Relaxed surfaces of HgHf2Ir (P4/nmm)

Miller indices refer to the conventional cell with roughly a = 3.3 Å, c = 14.6 Å. A slab's termination, or an adsorbate's site, needn't be the most stable one. Unless it was free, the lattice is the bulk crystal's, which may come from another functional.

A (001) slab (4 Hf, 2 Hg and 2 Ir atoms), relaxed in r2SCAN:
8
Lattice="3.1223 0 0 0 3.1223 0 0 0 28.5783" pbc="T T F"
Hg 2.342 2.342 7.568
Hf 0.781 0.781 9.674
Ir 2.342 2.342 11.39
Hf 0.781 0.781 13.215
Hf 2.342 2.342 15.364
Ir 0.781 0.781 17.188
Hf 2.342 2.342 18.904
Hg 0.781 0.781 21.01
